Relaxed surfaces of GeNbAs (P4/nmm)

Miller indices refer to the conventional cell with roughly a = 3.6 Å, c = 7.7 Å. A slab's termination, or an adsorbate's site, needn't be the most stable one. Unless it was free, the lattice is the bulk crystal's, which may come from another functional.

A (001) slab (4 As, 4 Ge and 4 Nb atoms), relaxed in RPBE:
12
Lattice="3.6231 0 0 0 3.6231 0 0 0 29.0692" pbc="T T F"
As 2.717 2.717 7.412
Nb 0.906 0.906 8.449
Ge 2.717 0.906 10.521
Ge 0.906 2.717 10.521
Nb 2.717 2.717 12.625
As 0.906 0.906 13.677
As 2.717 2.717 15.392
Nb 0.906 0.906 16.445
Ge 2.717 0.906 18.549
Ge 0.906 2.717 18.549
Nb 2.717 2.717 20.62
As 0.906 0.906 21.657

A (001) slab with H added as an adsorbate (16 As, 16 Ge, 1 H and 16 Nb atoms), relaxed in RPBE with the first 24 atoms held:
49
Lattice="7.2461 0 0 0 7.2461 0 0 0 29.0692" pbc="T T F"
As 2.717 2.717 6.162
As 6.34 2.717 6.162
As 2.717 6.34 6.162
As 6.34 6.34 6.162
Nb 0.906 0.906 7.199
Nb 4.529 0.906 7.199
Nb 0.906 4.529 7.199
Nb 4.529 4.529 7.199
Ge 2.717 0.906 9.271
Ge 6.34 0.906 9.271
Ge 0.906 2.717 9.271
Ge 4.529 2.717 9.271
Ge 2.717 4.529 9.271
Ge 6.34 4.529 9.271
Ge 0.906 6.34 9.271
Ge 4.529 6.34 9.271
Nb 2.717 2.717 11.375
Nb 6.34 2.717 11.375
Nb 2.717 6.34 11.375
Nb 6.34 6.34 11.375
As 0.906 0.906 12.427
As 4.529 0.906 12.427
As 0.906 4.529 12.427
As 4.529 4.529 12.427
As 2.716 2.716 14.149
As 6.342 2.716 14.149
As 2.716 6.342 14.149
As 6.342 6.342 14.149
Nb 0.906 0.906 15.203
Nb 4.529 0.906 15.198
Nb 0.906 4.529 15.198
Nb 4.529 4.529 15.199
Ge 2.721 0.906 17.305
Ge 6.336 0.906 17.305
Ge 0.906 2.721 17.305
Ge 4.529 2.714 17.296
Ge 2.714 4.529 17.296
Ge 6.344 4.529 17.296
Ge 0.906 6.336 17.305
Ge 4.529 6.344 17.296
Nb 2.747 2.747 19.373
Nb 6.31 2.747 19.373
Nb 2.747 6.31 19.373
Nb 6.31 6.31 19.373
As 0.906 0.906 20.336
As 4.529 4.529 20.427
As 4.529 0.906 20.458
As 0.906 4.529 20.458
H 0.906 0.906 21.866

A (001) slab with H added as an adsorbate (16 As, 16 Ge, 1 H and 16 Nb atoms), relaxed in RPBE with the first 24 atoms held:
49
Lattice="7.2461 0 0 0 7.2461 0 0 0 29.0692" pbc="T T F"
As 2.717 2.717 6.162
As 6.34 2.717 6.162
As 2.717 6.34 6.162
As 6.34 6.34 6.162
Nb 0.906 0.906 7.199
Nb 4.529 0.906 7.199
Nb 0.906 4.529 7.199
Nb 4.529 4.529 7.199
Ge 2.717 0.906 9.271
Ge 6.34 0.906 9.271
Ge 0.906 2.717 9.271
Ge 4.529 2.717 9.271
Ge 2.717 4.529 9.271
Ge 6.34 4.529 9.271
Ge 0.906 6.34 9.271
Ge 4.529 6.34 9.271
Nb 2.717 2.717 11.375
Nb 6.34 2.717 11.375
Nb 2.717 6.34 11.375
Nb 6.34 6.34 11.375
As 0.906 0.906 12.427
As 4.529 0.906 12.427
As 0.906 4.529 12.427
As 4.529 4.529 12.427
As 6.34 2.717 14.148
As 2.717 6.34 14.148
As 2.717 2.717 14.153
As 6.34 6.34 14.152
Nb 0.906 0.906 15.201
Nb 4.529 0.906 15.201
Nb 0.906 4.529 15.201
Nb 4.529 4.529 15.201
Ge 2.717 0.902 17.311
Ge 6.34 0.908 17.312
Ge 0.902 2.717 17.311
Ge 4.532 2.717 17.311
Ge 2.717 4.532 17.311
Ge 6.34 4.527 17.312
Ge 0.908 6.34 17.312
Ge 4.527 6.34 17.312
Nb 6.34 6.34 19.348
Nb 2.717 2.717 19.395
Nb 6.34 2.717 19.421
Nb 2.717 6.34 19.421
As 0.896 0.896 20.442
As 4.538 0.896 20.442
As 0.896 4.538 20.442
As 4.538 4.538 20.442
H 2.717 2.717 21.196
